Relaxed structures: Cmcm NiB(110) on I41/a CaWO4(001)

7 cells of NiB(110) on 3 of CaWO4(001), with [1-14] along [110]; the film is strained by +4.6% and −4.0% in the plane and +0.3% along its normal. The learned potential PET-MAD placed the film on the substrate, for up to three pairs of terminations. DFT then relaxed up to 6 Å on each side of the interface, with the rest of the substrate held and the rest of the film rigid, and the same atoms of each slab alone.

The interface (56 B, 21 Ca, 56 Ni, 84 O and 21 W atoms), relaxed in r2SCAN+rVV10:
238
Lattice="5.2217 5.2217 0 -10.4434 5.2217 0 0 0 43.2" pbc="T T F"
O -0.893 1.166 6.507
O -4.334 4.069 6.507
O 0.888 4.069 6.507
O -6.114 6.388 6.507
O -0.893 6.388 6.507
O -4.334 9.291 6.507
W -0.005 0.004 7.492
Ca -2.615 2.612 7.516
Ca 2.607 2.612 7.516
W -5.226 5.226 7.492
W -0.005 5.226 7.492
Ca -2.615 7.833 7.516
O -6.515 4.314 8.391
O -1.293 4.314 8.391
O 3.929 4.314 8.391
O -9.156 6.133 8.394
O -3.934 6.133 8.394
O 1.287 6.133 8.394
O -1.254 1.751 9.305
O -3.97 3.473 9.308
O 1.252 3.473 9.308
O -6.475 6.973 9.305
O -1.254 6.973 9.305
O -3.97 8.695 9.308
Ca -7.834 5.222 10.246
Ca -2.612 5.222 10.246
Ca 2.609 5.222 10.246
W -5.223 2.611 10.254
W -0.001 2.611 10.254
W -5.223 7.832 10.254
O 0.816 1.363 11.233
O -6.039 3.86 11.234
O -0.817 3.86 11.234
O -4.405 6.584 11.233
O 0.816 6.584 11.233
O -6.039 9.082 11.234
O -1.793 1.351 12.119
O -3.429 3.87 12.119
O 1.793 3.87 12.119
O -7.014 6.573 12.119
O -1.793 6.573 12.119
O -3.429 9.092 12.119
Ca 0 0 13.097
W -2.611 2.611 13.097
W 2.611 2.611 13.097
Ca -5.222 5.222 13.097
Ca 0 5.222 13.097
W -2.611 7.832 13.097
O 1.351 1.793 14.075
O -6.573 3.429 14.075
O -1.351 3.429 14.075
O -3.87 7.014 14.075
O 1.351 7.014 14.075
O -6.573 8.651 14.075
O -1.351 0.818 14.933
O -3.87 4.404 14.933
O 1.351 4.404 14.933
O -6.573 6.04 14.933
O -1.351 6.04 14.933
O -3.87 9.625 14.933
Ca -5.222 2.611 15.911
Ca 0 2.611 15.911
W -7.832 5.222 15.911
W -2.611 5.222 15.911
W 2.611 5.222 15.911
Ca -5.222 7.832 15.911
O -7.014 3.962 16.889
O -1.793 3.962 16.889
O 3.429 3.962 16.889
O -8.651 6.481 16.889
O -3.429 6.481 16.889
O 1.793 6.481 16.889
O -0.818 1.26 17.748
O -4.403 3.962 17.748
O 0.818 3.962 17.748
O -6.04 6.481 17.748
O -0.818 6.481 17.748
O -4.403 9.184 17.748
W 0 0 18.726
Ca -2.611 2.611 18.726
Ca 2.611 2.611 18.726
W -5.222 5.222 18.726
W 0 5.222 18.726
Ca -2.611 7.832 18.726
O -6.481 4.404 19.704
O -1.26 4.404 19.704
O 3.962 4.403 19.704
O -9.184 6.04 19.704
O -3.962 6.04 19.704
O 1.26 6.04 19.704
O 1.217 3.451 20.522
O -1.236 7.005 20.538
O -1.205 1.776 20.55
O -3.986 3.435 20.56
O -6.445 6.996 20.616
O -4.003 8.66 20.619
W 0.029 2.6 21.547
Ca -2.607 5.204 21.507
Ca 2.627 5.244 21.528
W 0 7.819 21.54
Ca -7.816 5.198 21.58
W -5.225 7.829 21.617
O 0.905 1.324 22.456
O -6.073 3.827 22.532
O -0.961 3.758 22.519
O 0.909 6.625 22.514
O -4.268 6.638 22.573
O -6.11 9.072 22.57
O 1.6 3.876 23.19
O -1.659 6.433 23.262
O -1.684 1.32 23.38
O -3.439 4.028 23.396
O -6.852 6.572 23.411
O -3.487 9.096 23.482
W 2.536 2.645 24.161
W -2.344 2.815 24.182
W -2.685 7.615 24.176
Ca -5.293 5.047 24.434
Ca 5.187 5.205 24.375
Ca 0.204 5.438 24.431
O 1.343 1.774 25.079
O -1.065 3.58 25.186
O -3.819 6.709 25.222
O -3.519 2.072 25.31
O 3.42 3.714 25.286
O -1.421 8.255 25.268
Ni -3.483 2.972 27.119
Ni -0.446 3.753 27.09
Ni 2.601 4.473 27.066
Ni -1.165 7.527 27.141
Ni -4.179 6.726 27.167
Ni -10.098 5.242 27.348
Ni -7.14 5.975 27.327
B -1.408 0.727 27.71
B -3.814 4.845 27.742
B -0.848 5.625 27.707
B -0.092 1.903 27.788
B 0.851 5.13 27.775
B 2.144 6.303 27.783
B -7.548 7.865 27.835
B -4.554 8.591 27.817
B -6.79 4.133 27.896
B -2.153 4.333 27.938
B -8.855 6.651 27.941
B -5.877 7.375 27.907
B -5.112 3.618 27.989
B -2.881 8.069 28.039
Ni -1.768 2.431 28.845
Ni 1.229 3.23 28.838
Ni -8.45 4.678 28.944
Ni -5.426 5.445 28.91
Ni -2.483 6.171 28.853
Ni 0.47 6.884 28.863
Ni -6.243 9.146 28.898
Ni 0.094 0.939 29.745
Ni -3.64 3.899 29.696
Ni -0.675 4.651 29.656
Ni 2.328 5.413 29.722
Ni -4.351 7.648 29.725
Ni -1.405 8.367 29.744
Ni -7.359 6.9 29.757
B -3.274 2.064 30.445
B -0.294 2.822 30.438
B 2.692 3.571 30.445
B -6.987 5.053 30.465
B -4.001 5.793 30.457
B -1.024 6.519 30.456
B -4.764 9.532 30.458
B -1.587 1.538 30.773
B 1.392 2.298 30.769
B -5.303 4.528 30.8
B -2.322 5.273 30.777
B 0.654 6.008 30.776
B -6.059 8.261 30.788
B -3.073 9.007 30.821
Ni -4.944 2.672 31.592
Ni -1.961 3.421 31.58
Ni 1.002 4.161 31.584
Ni 3.994 4.91 31.598
Ni -8.676 5.666 31.609
Ni -5.677 6.412 31.599
Ni -2.707 7.145 31.606
Ni -0.104 1.896 32.367
Ni -6.817 4.134 32.367
Ni -3.833 4.88 32.367
Ni -0.85 5.626 32.367
Ni 2.134 6.372 32.367
Ni -7.563 7.864 32.367
Ni -4.579 8.61 32.367
B -3.484 3.023 33.143
B -0.5 3.769 33.143
B 2.483 4.515 33.143
B -10.198 5.261 33.143
B -7.214 6.007 33.143
B -4.23 6.753 33.143
B -1.246 7.499 33.143
B -1.796 2.498 33.489
B 1.188 3.244 33.489
B -8.509 4.736 33.489
B -5.526 5.482 33.489
B -2.542 6.228 33.489
B 0.442 6.973 33.489
B -6.272 9.211 33.489
Ni -5.163 3.623 34.219
Ni -2.18 4.369 34.219
Ni 0.804 5.115 34.219
Ni 3.788 5.861 34.219
Ni -8.893 6.607 34.219
Ni -5.909 7.353 34.219
Ni -2.926 8.099 34.219
Ni -3.308 2.149 35.037
Ni -0.325 2.895 35.037
Ni 2.659 3.641 35.037
Ni -7.038 5.133 35.037
Ni -4.054 5.879 35.037
Ni -1.071 6.625 35.037
Ni -4.8 9.609 35.037
B 0.078 0.967 36.015
B -3.652 3.951 36.015
B -0.668 4.697 36.015
B 2.316 5.443 36.015
B -7.382 6.935 36.015
B -4.398 7.681 36.015
B -1.414 8.427 36.015
B -4.955 2.705 36.155
B -1.971 3.45 36.155
B 1.013 4.197 36.155
B 3.997 4.942 36.155
B -8.685 5.688 36.155
B -5.701 6.434 36.155
B -2.717 7.18 36.155
Ni -1.636 1.587 36.698
Ni 1.348 2.333 36.698
Ni -5.366 4.571 36.698
Ni -2.382 5.317 36.698
Ni 0.602 6.063 36.698
Ni -6.112 8.301 36.698
Ni -3.128 9.047 36.698

The strained slab of Cmcm NiB(110) alone (56 B and 56 Ni atoms), relaxed in r2SCAN+rVV10:
112
Lattice="5.2217 5.2217 0 -10.4434 5.2217 0 0 0 23.04" pbc="T T F"
B 1.461 2.094 6.812
Ni -3.619 2.992 6.832
Ni -9.904 5.401 6.842
B 0.703 5.879 6.783
Ni -4.172 6.757 6.784
Ni -0.972 7.584 6.842
Ni -0.144 3.886 6.851
B -5.223 4.145 6.872
Ni 2.303 4.558 6.87
Ni -7.322 6.095 6.885
B -0.147 1.931 7.27
B -6.85 4.173 7.301
B -3.755 4.884 7.317
B -0.879 5.622 7.264
B -4.539 8.635 7.309
B 2.201 6.417 7.37
B -7.519 7.97 7.372
B -2.097 4.329 7.458
B 3.867 5.837 7.475
B -5.868 7.4 7.458
B -2.847 8.098 7.451
Ni -6.192 9.235 8.346
Ni -1.729 2.507 8.351
Ni -5.482 5.453 8.428
Ni -2.447 6.216 8.387
Ni -8.448 4.609 8.511
Ni 1.262 3.148 8.606
Ni 0.513 6.872 8.599
Ni 0.052 0.935 9.276
Ni -3.561 3.958 9.279
Ni -0.702 4.653 9.278
Ni 2.444 5.455 9.307
Ni -7.267 6.955 9.305
Ni -4.374 7.658 9.273
Ni -1.395 8.395 9.294
B -3.238 2.096 10.008
B -0.269 2.825 10.011
B 2.734 3.589 10.016
B -6.968 5.069 9.993
B -4.001 5.817 9.985
B -1.014 6.548 10.012
B -4.743 9.546 10.005
B -1.562 1.58 10.342
B -5.284 4.524 10.307
B -2.321 5.304 10.334
B -6.027 8.288 10.34
B 1.433 2.264 10.364
B 0.687 5.99 10.361
B -3.052 9.008 10.368
Ni -4.923 2.684 11.125
Ni 1.039 4.169 11.132
Ni -8.658 5.668 11.141
Ni -5.662 6.413 11.147
Ni -1.945 3.442 11.163
Ni 4.03 4.931 11.167
Ni -2.699 7.163 11.163
Ni -0.082 1.918 11.925
Ni -6.795 4.156 11.925
Ni -3.811 4.902 11.925
Ni -0.827 5.648 11.925
Ni 2.156 6.394 11.925
Ni -7.541 7.886 11.925
Ni -4.557 8.632 11.925
B -3.462 3.046 12.701
B -0.478 3.792 12.701
B 2.506 4.537 12.701
B -10.176 5.284 12.701
B -7.192 6.029 12.701
B -4.208 6.775 12.701
B -1.224 7.521 12.701
B -1.774 2.52 13.047
B 1.21 3.266 13.047
B -8.487 4.758 13.047
B -5.503 5.504 13.047
B -2.52 6.25 13.047
B 0.464 6.996 13.047
B -6.249 9.233 13.047
Ni -5.141 3.645 13.777
Ni -2.158 4.391 13.777
Ni 0.826 5.137 13.777
Ni 3.81 5.883 13.777
Ni -8.871 6.629 13.777
Ni -5.887 7.375 13.777
Ni -2.903 8.121 13.777
Ni -3.286 2.171 14.595
Ni -0.302 2.917 14.595
Ni 2.681 3.663 14.595
Ni -7.016 5.155 14.595
Ni -4.032 5.901 14.595
Ni -1.048 6.647 14.595
Ni -4.778 9.631 14.595
B 0.1 0.989 15.573
B -3.63 3.973 15.573
B -0.646 4.719 15.573
B 2.338 5.465 15.573
B -7.36 6.957 15.573
B -4.376 7.703 15.573
B -1.392 8.449 15.573
B -4.933 2.727 15.713
B -1.949 3.473 15.713
B 1.035 4.219 15.713
B 4.019 4.965 15.713
B -8.663 5.71 15.713
B -5.679 6.457 15.713
B -2.695 7.202 15.713
Ni -1.614 1.609 16.256
Ni 1.37 2.355 16.256
Ni -5.344 4.593 16.256
Ni -2.36 5.339 16.256
Ni 0.624 6.085 16.256
Ni -6.09 8.323 16.256
Ni -3.106 9.069 16.256
